Relaxed structures: P63/m Ca5P3O12F(11-20) on P42/nmc ZrO2(100)

1 cell of Ca5P3O12F(11-20) on 6 of ZrO2(100), with [0001] along [010]; the film is strained by +4.8% and −3.3% in the plane and −0.3% along its normal. The learned potential PET-MAD placed the film on the substrate, for up to three pairs of terminations. DFT then relaxed up to 6 Å on each side of the interface, with the rest of the substrate held and the rest of the film rigid, and the same atoms of each slab alone.

The interface (40 Ca, 8 F, 228 O, 24 P and 66 Zr atoms), relaxed in r2SCAN+rVV10:
366
Lattice="7.1917 0 0 0 15.6035 0 0 0 51.84" pbc="T T F"
O 1.797 0.977 6.649
O 5.393 0.977 6.649
O 1.797 6.178 6.649
O 5.393 6.178 6.649
O 1.797 11.379 6.649
O 5.393 11.379 6.649
O 1.797 3.429 6.704
O 5.393 3.429 6.704
O 1.797 8.63 6.704
O 5.393 8.63 6.704
O 1.797 13.831 6.704
O 5.393 13.831 6.704
Zr 0 2.107 6.988
Zr 3.595 2.107 6.988
Zr 0 7.309 6.988
Zr 3.595 7.309 6.988
Zr 0 12.51 6.988
Zr 3.595 12.51 6.988
Zr 1.799 4.759 8.254
Zr 5.394 4.759 8.254
Zr 1.799 9.96 8.254
Zr 5.394 9.96 8.254
Zr 1.799 15.161 8.254
Zr 5.394 15.161 8.254
O 0.001 0.749 8.508
O 3.597 0.749 8.508
O 3.594 3.389 8.541
O 7.19 3.389 8.541
O 0.001 5.951 8.508
O 3.597 5.951 8.508
O 3.594 8.59 8.541
O 7.19 8.59 8.541
O 0.001 11.152 8.508
O 3.597 11.152 8.508
O 3.594 13.791 8.541
O 7.19 13.791 8.541
O 1.795 4.185 10.318
O 5.391 4.185 10.318
O 1.795 9.387 10.318
O 5.391 9.387 10.318
O 1.795 14.588 10.318
O 5.391 14.588 10.318
O 1.799 1.598 10.472
O 5.394 1.598 10.472
Zr 0.003 2.546 10.475
Zr 3.599 2.546 10.475
O 1.799 6.799 10.472
O 5.394 6.799 10.472
Zr 0.003 7.747 10.475
Zr 3.599 7.747 10.475
O 1.799 12 10.472
O 5.394 12 10.472
Zr 0.003 12.949 10.475
Zr 3.599 12.949 10.475
Zr 1.798 0 12.16
Zr 5.394 0 12.16
O 0 1.041 12.16
O 3.596 1.041 12.16
O 0 3.642 12.16
O 3.596 3.642 12.16
Zr 1.798 5.201 12.16
Zr 5.394 5.201 12.16
O 0 6.242 12.16
O 3.596 6.242 12.16
O 0 8.843 12.16
O 3.596 8.843 12.16
Zr 1.798 10.402 12.16
Zr 5.394 10.402 12.16
O 0 11.443 12.16
O 3.596 11.443 12.16
O 0 14.044 12.16
O 3.596 14.044 12.16
O 1.798 1.56 13.958
O 5.394 1.56 13.958
Zr 0 2.601 13.958
Zr 3.596 2.601 13.958
O 1.798 4.16 13.958
O 5.394 4.16 13.958
O 1.798 6.761 13.958
O 5.394 6.761 13.958
Zr 0 7.802 13.958
Zr 3.596 7.802 13.958
O 1.798 9.361 13.958
O 5.394 9.361 13.958
O 1.798 11.962 13.958
O 5.394 11.962 13.958
Zr 0 13.003 13.958
Zr 3.596 13.003 13.958
O 1.798 14.562 13.958
O 5.394 14.562 13.958
Zr 1.798 0 15.755
Zr 5.394 0 15.755
O 0 1.041 15.755
O 3.596 1.041 15.755
O 0 3.642 15.755
O 3.596 3.642 15.755
Zr 1.798 5.201 15.755
Zr 5.394 5.201 15.755
O 0 6.242 15.755
O 3.596 6.242 15.755
O 0 8.843 15.755
O 3.596 8.843 15.755
Zr 1.798 10.402 15.755
Zr 5.394 10.402 15.755
O 0 11.443 15.755
O 3.596 11.443 15.755
O 0 14.044 15.755
O 3.596 14.044 15.755
O 1.798 1.56 17.553
O 5.394 1.56 17.553
Zr 0 2.601 17.553
Zr 3.596 2.601 17.553
O 1.798 4.16 17.553
O 5.394 4.16 17.553
O 1.798 6.761 17.553
O 5.394 6.761 17.553
Zr 0 7.802 17.553
Zr 3.596 7.802 17.553
O 1.798 9.361 17.553
O 5.394 9.361 17.553
O 1.798 11.962 17.553
O 5.394 11.962 17.553
Zr 0 13.003 17.553
Zr 3.596 13.003 17.553
O 1.798 14.562 17.553
O 5.394 14.562 17.553
Zr 1.798 0 19.351
Zr 5.394 0 19.351
O 0 1.041 19.351
O 3.596 1.041 19.351
O 0 3.642 19.351
O 3.596 3.642 19.351
Zr 1.798 5.201 19.351
Zr 5.394 5.201 19.351
O 0 6.242 19.351
O 3.596 6.242 19.351
O 0 8.843 19.351
O 3.596 8.843 19.351
Zr 1.798 10.402 19.351
Zr 5.394 10.402 19.351
O 0 11.443 19.351
O 3.596 11.443 19.351
O 0 14.044 19.351
O 3.596 14.044 19.351
O 5.402 1.651 20.989
Zr 0.045 2.494 21.017
O 1.848 1.55 21.093
Zr 3.612 2.601 21.079
O 1.844 4.186 21.13
O 5.376 6.826 21.077
Zr 0.02 7.733 21.056
Zr 3.578 7.822 21.126
O 1.762 11.996 21.06
O 5.382 12.002 21.091
Zr 3.552 12.946 21.111
Zr 7.161 12.989 21.095
O 5.274 4.22 21.17
O 1.808 6.749 21.166
O 1.816 9.377 21.186
O 5.225 9.406 21.196
O 1.878 14.571 21.199
O 5.518 14.626 21.202
O 0.029 3.61 22.748
O 0.062 0.931 22.837
O 7.13 8.765 22.834
O 7.142 6.163 22.888
O 3.49 11.323 22.919
O 3.763 0.876 22.954
O 3.449 3.571 23.003
O 3.646 6.149 23.016
O 7.096 11.289 22.959
O 0.11 13.923 23.022
O 3.779 13.917 22.997
Zr 5.388 5.017 23.069
Zr 1.772 5.081 23.063
O 3.417 8.752 23.14
Zr 5.227 10.202 23.128
Zr 1.904 15.441 23.108
Zr 1.693 10.171 23.227
Zr 5.559 15.267 23.24
Zr 0.039 2.473 24.35
Zr 3.895 2.267 24.488
Zr 7.113 7.64 24.466
O 1.836 1.462 24.625
O 5.463 3.679 24.629
O 1.792 6.677 24.637
Zr 7.074 12.569 24.581
O 5.621 1.166 24.739
Zr 3.8 7.473 24.719
O 5.252 11.604 24.709
O 1.798 11.762 24.696
Zr 3.527 12.804 24.674
O 5.463 6.362 24.82
O 5.371 8.904 24.801
O 1.315 4.083 24.877
O 2.096 14.429 24.87
O 1.092 9.234 25.046
O 5.649 14.095 25.017
O 3.647 2.105 26.485
Ca 1.601 5.589 26.594
F 7.065 11.948 26.594
Ca 1.836 0.5 26.7
O 3.306 7.369 26.81
O 3.707 12.913 26.969
O 3.319 4.483 27.33
Ca 7.134 9.556 27.36
Ca 6.015 13.768 27.434
O 7.12 7.107 27.581
P 3.368 3.016 27.685
O 1.554 14.077 27.697
O 3.752 15.279 27.88
O 6.995 0.685 27.95
O 4.66 9.155 28.03
P 3.03 13.926 27.987
P 3.402 8.275 28.068
O 2.159 9.192 28.139
O 2.038 2.47 28.265
Ca 3.429 11.116 28.642
O 4.48 2.82 28.713
O 0.975 5.192 28.797
P 6.972 6.199 28.838
Ca 6.784 3.129 28.86
O 5.724 5.313 28.865
O 5.749 11.767 29.017
O 1.117 11.695 29.25
P 6.971 0.225 29.423
O 3.404 7.43 29.371
O 3.329 13.361 29.39
O 6.601 14.338 29.524
Ca 3.498 5.119 29.717
P 6.965 11.297 29.846
Ca 3.413 1.22 29.987
O 6.915 9.752 29.965
O 1.133 0.423 30.137
O 5.898 1.034 30.177
O 7.026 7.013 30.154
O 3.41 10.102 30.689
Ca 5.192 8.419 30.921
Ca 1.586 8.456 30.884
Ca 1.498 13.617 30.908
F 3.253 3.241 31.047
F 7.118 3.322 31.009
Ca 5.127 13.556 31.114
O 6.868 11.962 31.244
O 2.135 5.903 31.718
O 4.643 5.907 31.738
O 3.402 15.103 31.693
O 3.339 12.352 31.917
Ca 6.973 5.23 32.041
P 3.377 10.825 32.058
Ca 6.976 1.413 32.203
O 6.975 14.736 32.332
P 3.375 6.343 32.522
O 3.376 7.883 32.553
O 6.974 8.546 32.63
O 2.124 10.386 32.835
O 4.631 10.389 32.837
P 3.379 0.402 32.945
O 2.124 1.294 32.952
O 4.633 1.295 32.953
Ca 3.378 3.359 33.256
Ca 6.974 10.948 33.325
O 1.036 13.015 33.626
O 5.719 13.015 33.627
P 6.973 13.907 33.634
O 1.034 3.917 33.742
O 5.718 3.923 33.748
O 3.377 5.76 33.948
O 6.974 6.424 34.027
P 6.975 7.964 34.057
O 3.378 15.176 34.247
Ca 3.377 12.895 34.376
P 6.973 3.482 34.522
Ca 3.378 9.076 34.538
O 6.972 1.95 34.702
O 1.036 8.428 34.824
O 5.722 8.428 34.823
O 6.973 14.816 34.878
O 3.378 2.301 35.342
Ca 1.585 0.646 35.607
Ca 5.169 0.642 35.61
Ca 1.574 5.861 35.62
Ca 5.183 5.86 35.616
F 3.379 11.034 35.627
F 6.974 11.075 35.598
O 6.975 4.204 35.885
O 3.379 7.296 36.346
O 2.123 13.681 36.4
O 4.629 13.683 36.401
O 3.377 4.556 36.525
P 3.377 3.024 36.704
Ca 6.973 13.032 36.687
Ca 6.976 9.214 36.849
O 6.975 6.934 36.978
O 3.376 0.082 37.199
P 3.375 14.144 37.168
O 6.974 0.744 37.276
O 2.124 2.585 37.481
O 4.631 2.587 37.483
P 3.379 8.204 37.591
O 2.124 9.096 37.598
O 4.633 9.097 37.599
Ca 3.378 11.161 37.902
Ca 6.974 3.147 37.971
O 1.036 5.213 38.272
O 5.719 5.213 38.273
P 6.973 6.105 38.28
O 1.034 11.719 38.388
O 5.718 11.725 38.394
O 3.377 13.562 38.594
P 6.975 0.163 38.703
O 6.974 14.225 38.673
O 3.378 7.374 38.893
Ca 3.377 5.093 39.022
Ca 3.378 1.274 39.184
P 6.973 11.284 39.168
O 6.972 9.751 39.348
O 1.053 0.591 39.476
O 5.732 0.62 39.491
O 7.003 6.993 39.539
O 3.41 10.076 39.912
F 3.545 3.206 40.242
F 7.055 3.267 40.236
Ca 1.529 8.498 40.231
Ca 5.139 8.384 40.259
Ca 1.553 13.701 40.251
Ca 5.205 13.671 40.291
O 6.977 12.008 40.531
O 3.412 15.107 41.047
O 2.273 5.584 41.092
O 4.724 6.076 41.106
O 3.347 12.342 41.074
P 3.347 10.808 41.256
Ca 7.061 5.232 41.391
Ca 7.061 1.444 41.571
O 3.119 7.834 41.845
O 6.973 14.717 41.755
P 3.396 6.321 41.865
O 6.794 8.636 41.867
O 2.042 10.39 41.957
O 4.536 10.383 42.123
O 2.142 1.313 42.226
P 3.349 0.387 42.314
O 4.601 1.307 42.418
Ca 3.184 3.459 42.42
Ca 6.976 10.903 42.561
O 5.669 12.913 42.868
O 0.951 3.79 42.994
O 5.675 3.971 43.013
O 0.998 12.934 43.011
P 6.923 13.819 43.034
O 3.468 5.763 43.296
O 0.033 6.608 43.268
P 6.865 8.101 43.334
Ca 3.322 12.82 43.437
O 3.399 15.118 43.599
Ca 3.15 9.165 43.74
P 6.911 3.475 43.87
O 6.844 1.947 44.006
O 5.461 8.172 44.018
O 0.707 8.979 44.045
O 6.796 14.614 44.321
Ca 5.442 5.848 44.424
Ca 5.311 0.538 44.495
F 3.326 11.113 44.742
O 6.804 4.194 45.206

The strained slab of P63/m Ca5P3O12F(11-20) alone (40 Ca, 8 F, 96 O and 24 P atoms), relaxed in r2SCAN+rVV10:
168
Lattice="7.1917 0 0 0 15.6035 0 0 0 33.6" pbc="T T F"
O 3.206 2.306 7.208
F 6.871 11 7.698
Ca 1.693 5.945 7.888
Ca 1.837 0.653 7.973
O 3.186 7.455 8.12
O 3.228 4.549 8.419
O 4.287 13.118 8.369
O 1.857 13.936 8.4
P 3.309 3.022 8.546
Ca 6.726 12.95 8.681
O 6.99 6.977 8.8
Ca 6.908 9.278 8.982
O 7.067 0.726 9.115
P 3.261 14.005 9.08
O 3.629 15.496 9.133
O 2.08 2.509 9.403
O 4.547 2.708 9.41
P 3.317 8.281 9.383
O 4.578 9.177 9.379
O 2.065 9.191 9.543
Ca 3.37 11.202 9.839
Ca 6.773 3.038 10.001
O 1.003 5.192 9.986
P 6.943 6.112 10.088
O 5.735 5.186 10.184
O 0.927 11.723 10.278
P 6.99 0.18 10.548
O 5.625 11.724 10.46
O 3.191 13.476 10.547
O 6.697 14.275 10.581
O 3.382 7.41 10.679
Ca 3.459 5.071 10.842
Ca 3.466 1.27 11.018
P 6.934 11.302 11.152
O 1.128 0.418 11.305
O 5.878 0.939 11.314
O 7.005 7.008 11.346
O 6.932 9.77 11.337
O 3.379 10.111 11.879
Ca 1.604 8.441 12.124
F 3.453 3.238 12.17
F 7.125 3.302 12.175
Ca 5.143 8.406 12.172
Ca 5.117 13.598 12.198
Ca 1.541 13.726 12.165
O 7.007 12.033 12.495
O 2.128 5.889 12.918
O 4.641 5.919 12.934
O 3.405 15.117 12.874
O 3.356 12.355 13.09
Ca 6.969 5.231 13.228
P 3.373 10.826 13.245
Ca 6.971 1.414 13.39
O 6.97 14.737 13.519
P 3.371 6.343 13.709
O 3.371 7.884 13.74
O 6.97 8.547 13.817
O 2.12 10.387 14.022
O 4.627 10.39 14.024
P 3.375 0.403 14.132
O 2.12 1.295 14.139
O 4.629 1.296 14.14
Ca 3.374 3.36 14.443
Ca 6.97 10.949 14.512
O 1.032 13.016 14.813
O 5.714 13.016 14.814
P 6.969 13.908 14.821
O 1.029 3.918 14.929
O 5.714 3.924 14.935
O 3.373 5.761 15.135
O 6.97 6.425 15.214
P 6.971 7.965 15.244
O 3.374 15.177 15.434
Ca 3.373 12.896 15.563
P 6.968 3.483 15.709
Ca 3.374 9.076 15.725
O 6.967 1.951 15.889
O 1.032 8.429 16.011
O 5.718 8.429 16.01
O 6.969 14.817 16.065
O 3.374 2.302 16.529
Ca 1.581 0.646 16.794
Ca 5.165 0.642 16.797
Ca 1.57 5.862 16.807
Ca 5.178 5.861 16.803
F 3.375 11.035 16.814
F 6.97 11.076 16.785
O 6.97 4.205 17.072
O 3.375 7.297 17.533
O 2.119 13.682 17.587
O 4.625 13.684 17.588
O 3.373 4.556 17.712
P 3.373 3.024 17.891
Ca 6.969 13.033 17.874
Ca 6.971 9.215 18.037
O 6.97 6.935 18.165
O 3.371 0.083 18.386
P 3.371 14.145 18.355
O 6.97 0.745 18.463
O 2.12 2.586 18.668
O 4.627 2.588 18.669
P 3.375 8.205 18.778
O 2.12 9.097 18.785
O 4.629 9.097 18.786
Ca 3.374 11.162 19.089
Ca 6.97 3.148 19.158
O 1.032 5.214 19.459
O 5.714 5.214 19.46
P 6.969 6.106 19.467
O 1.029 11.72 19.575
O 5.714 11.726 19.581
O 3.373 13.563 19.782
P 6.971 0.163 19.89
O 6.97 14.226 19.86
O 3.374 7.375 20.08
Ca 3.373 5.094 20.209
Ca 3.374 1.275 20.371
P 6.968 11.285 20.355
O 6.967 9.752 20.535
O 1.048 0.592 20.663
O 5.728 0.621 20.678
O 6.999 6.994 20.726
O 3.406 10.077 21.099
F 3.541 3.207 21.429
F 7.05 3.268 21.423
Ca 5.135 8.385 21.446
Ca 1.524 8.499 21.419
Ca 1.548 13.702 21.438
Ca 5.201 13.672 21.478
O 6.973 12.009 21.718
O 3.408 15.108 22.235
O 2.269 5.585 22.279
O 4.72 6.077 22.293
O 3.343 12.343 22.261
P 3.342 10.809 22.443
Ca 7.057 5.233 22.578
Ca 7.057 1.445 22.758
O 6.969 14.718 22.942
O 3.115 7.835 23.032
P 3.391 6.322 23.052
O 6.789 8.637 23.054
O 2.037 10.391 23.144
O 4.532 10.384 23.31
O 2.138 1.314 23.413
P 3.345 0.388 23.501
O 4.597 1.308 23.605
Ca 3.179 3.46 23.608
Ca 6.972 10.904 23.748
O 5.665 12.914 24.055
O 0.946 3.791 24.181
O 5.67 3.972 24.2
O 0.993 12.935 24.198
P 6.919 13.82 24.221
O 3.464 5.764 24.483
O 0.029 6.609 24.455
P 6.86 8.102 24.521
Ca 3.318 12.821 24.624
O 3.394 15.119 24.786
Ca 3.146 9.166 24.927
P 6.907 3.476 25.057
O 6.839 1.948 25.193
O 5.457 8.173 25.205
O 0.703 8.98 25.232
O 6.791 14.614 25.508
Ca 5.438 5.849 25.611
Ca 5.307 0.539 25.682
F 3.322 11.114 25.93
O 6.8 4.194 26.393
